Relaxed structures: V(110) on ThO2(111) (fluorite structure)

The metal film is strained to fit the substrate, and the learned potential PET-MAD placed it. DFT then relaxed the substrate's upper half and the film's two nearest planes, with the rest of the film rigid.

The interface (36 O, 18 Th and 52 V atoms), relaxed in r2SCAN+rVV10:
106
Lattice="-3.9505 6.8425 0 -7.901 -6.8425 0 0 0 27.4293" pbc="T T F"
O -7.902 -4.561 5.5
O -9.878 -1.14 5.5
O -5.927 -1.14 5.5
O -1.977 -1.14 5.5
O -7.902 2.281 5.5
O -3.952 2.281 5.5
Th -7.903 -2.28 6.263
Th -3.953 -2.28 6.263
Th -9.878 1.142 6.263
Th -5.928 1.142 6.263
Th -1.977 1.142 6.263
Th -3.953 4.563 6.263
O -5.927 -3.421 7.082
O -7.902 0 7.082
O -3.952 0 7.082
O -0.001 0 7.082
O -5.927 3.421 7.082
O -1.977 3.421 7.082
O -7.901 -2.281 8.637
O -3.951 -2.281 8.637
O -9.876 1.14 8.637
O -5.926 1.14 8.637
O -1.975 1.14 8.637
O -3.951 4.561 8.637
Th -5.926 -3.421 9.46
Th -7.901 0 9.46
Th -3.95 0 9.46
Th 0 0 9.46
Th -5.926 3.421 9.46
Th -1.975 3.421 9.46
O -7.919 -4.585 10.269
O -9.882 -1.123 10.285
O -5.905 -1.126 10.267
O -1.989 -1.149 10.261
O -7.899 2.271 10.33
O -3.93 2.281 10.269
O -9.86 -3.394 11.91
O -6.043 -3.376 11.867
O -7.878 -0.089 11.926
O -0.065 -0.05 11.915
O -3.897 0.034 11.883
O -5.816 3.445 11.881
Th -7.906 -4.544 12.678
Th -5.876 -1.165 12.687
Th -9.883 -1.098 12.713
Th -2.014 -1.149 12.693
Th -3.959 2.276 12.672
Th -7.884 2.228 12.773
O -3.939 -2.342 13.26
O -9.942 1.179 13.268
O -5.801 1.173 13.662
O -7.65 -2.297 14.025
O -2.194 1.176 13.958
O -3.696 4.391 14.055
V -10.243 1.186 15.242
V -3.705 -2.318 15.259
V -5.65 2.354 15.443
V -2.879 2.924 15.448
V -8.217 -0.864 15.523
V -5.69 -0.007 15.513
V -3.252 0.252 15.523
V -0.828 0.82 15.511
V -5.13 4.83 15.534
V -8.414 -3.414 15.591
V -6.105 -2.79 15.552
V -10.62 -1.327 15.604
V -8.012 1.891 15.878
V -7.395 -4.515 17.593
V -9.527 -2.403 17.632
V -7.101 -1.82 17.6
V -4.655 -1.273 17.584
V -2.242 -0.786 17.587
V -11.664 -0.271 17.611
V -9.234 0.235 17.624
V -4.365 1.331 17.575
V -1.921 1.824 17.603
V -6.505 3.46 17.624
V -4.065 3.924 17.591
V -5.001 -3.873 17.655
V -6.762 0.806 17.664
V -8.46 -3.419 19.712
V -6.029 -2.893 19.712
V -3.598 -2.366 19.712
V -10.588 -1.313 19.712
V -8.156 -0.787 19.712
V -5.725 -0.261 19.712
V -3.294 0.266 19.712
V -0.863 0.792 19.712
V -10.284 1.318 19.712
V -7.853 1.845 19.712
V -5.421 2.371 19.712
V -2.99 2.897 19.712
V -5.118 5.003 19.712
V -7.397 -4.472 21.816
V -4.966 -3.945 21.816
V -9.524 -2.366 21.816
V -7.093 -1.84 21.816
V -4.662 -1.314 21.816
V -2.231 -0.787 21.816
V -11.651 -0.261 21.816
V -9.22 0.266 21.816
V -6.789 0.792 21.816
V -4.358 1.318 21.816
V -1.927 1.845 21.816
V -6.485 3.424 21.816
V -4.054 3.95 21.816

The substrate's slab alone (36 O and 18 Th atoms), relaxed in r2SCAN+rVV10:
54
Lattice="-3.9505 6.8425 0 -7.901 -6.8425 0 0 0 27.4293" pbc="T T F"
O -7.902 -4.561 5.5
O -9.878 -1.14 5.5
O -5.927 -1.14 5.5
O -1.977 -1.14 5.5
O -7.902 2.281 5.5
O -3.952 2.281 5.5
Th -7.903 -2.28 6.263
Th -3.953 -2.28 6.263
Th -9.878 1.142 6.263
Th -5.928 1.142 6.263
Th -1.977 1.142 6.263
Th -3.953 4.563 6.263
O -5.927 -3.421 7.082
O -7.902 0 7.082
O -3.952 0 7.082
O -0.001 0 7.082
O -5.927 3.421 7.082
O -1.977 3.421 7.082
O -7.901 -2.281 8.637
O -3.951 -2.281 8.637
O -9.876 1.14 8.637
O -5.926 1.14 8.637
O -1.975 1.14 8.637
O -3.951 4.561 8.637
Th -5.926 -3.421 9.46
Th -7.901 0 9.46
Th -3.95 0 9.46
Th 0 0 9.46
Th -5.926 3.421 9.46
Th -1.975 3.421 9.46
O -7.901 -4.562 10.284
O -9.876 -1.141 10.284
O -5.925 -1.141 10.284
O -1.975 -1.141 10.284
O -7.901 2.281 10.284
O -3.95 2.28 10.284
O -7.9 -6.842 11.839
O -9.875 -3.421 11.839
O -5.925 -3.421 11.839
O -7.9 0.001 11.839
O -3.95 0.001 11.839
O -5.925 3.422 11.839
Th -7.901 -4.561 12.657
Th -9.876 -1.14 12.657
Th -5.925 -1.14 12.657
Th -1.975 -1.14 12.657
Th -7.901 2.282 12.657
Th -3.95 2.282 12.657
O -7.9 -2.28 13.42
O -3.95 -2.28 13.42
O -9.875 1.141 13.42
O -5.925 1.141 13.42
O -1.974 1.141 13.42
O -3.95 4.563 13.42

The strained film alone (52 V atoms), relaxed in r2SCAN+rVV10:
52
Lattice="-3.9505 6.8425 0 -7.901 -6.8425 0 0 0 27.4293" pbc="T T F"
V -8.471 -3.729 15.783
V -6.04 -3.203 15.783
V -3.609 -2.677 15.783
V -10.598 -1.624 15.783
V -8.167 -1.098 15.783
V -5.736 -0.571 15.783
V -3.305 -0.045 15.783
V -0.874 0.481 15.783
V -10.295 1.008 15.783
V -7.864 1.534 15.783
V -5.432 2.06 15.783
V -3.001 2.587 15.783
V -5.129 4.692 15.783
V -7.408 -4.783 17.785
V -4.977 -4.257 17.785
V -9.535 -2.678 17.785
V -7.104 -2.152 17.785
V -4.673 -1.625 17.785
V -2.242 -1.099 17.785
V -9.232 -0.046 17.785
V -6.801 0.48 17.785
V -4.369 1.006 17.785
V -1.938 1.533 17.785
V -6.497 3.112 17.785
V -4.066 3.638 17.785
V -3.762 6.27 17.785
V -8.472 -3.731 19.885
V -6.041 -3.205 19.885
V -3.61 -2.678 19.885
V -10.599 -1.626 19.885
V -8.168 -1.1 19.885
V -5.737 -0.573 19.885
V -3.306 -0.047 19.885
V -0.875 0.48 19.885
V -10.295 1.006 19.885
V -7.864 1.532 19.885
V -5.433 2.059 19.885
V -3.002 2.585 19.885
V -5.129 4.69 19.885
V -7.408 -4.784 21.99
V -4.977 -4.257 21.99
V -9.536 -2.678 21.99
V -7.105 -2.152 21.99
V -4.673 -1.626 21.99
V -2.242 -1.099 21.99
V -9.232 -0.047 21.99
V -6.801 0.48 21.99
V -4.37 1.006 21.99
V -1.939 1.532 21.99
V -6.497 3.111 21.99
V -4.066 3.638 21.99
V -3.762 6.269 21.99
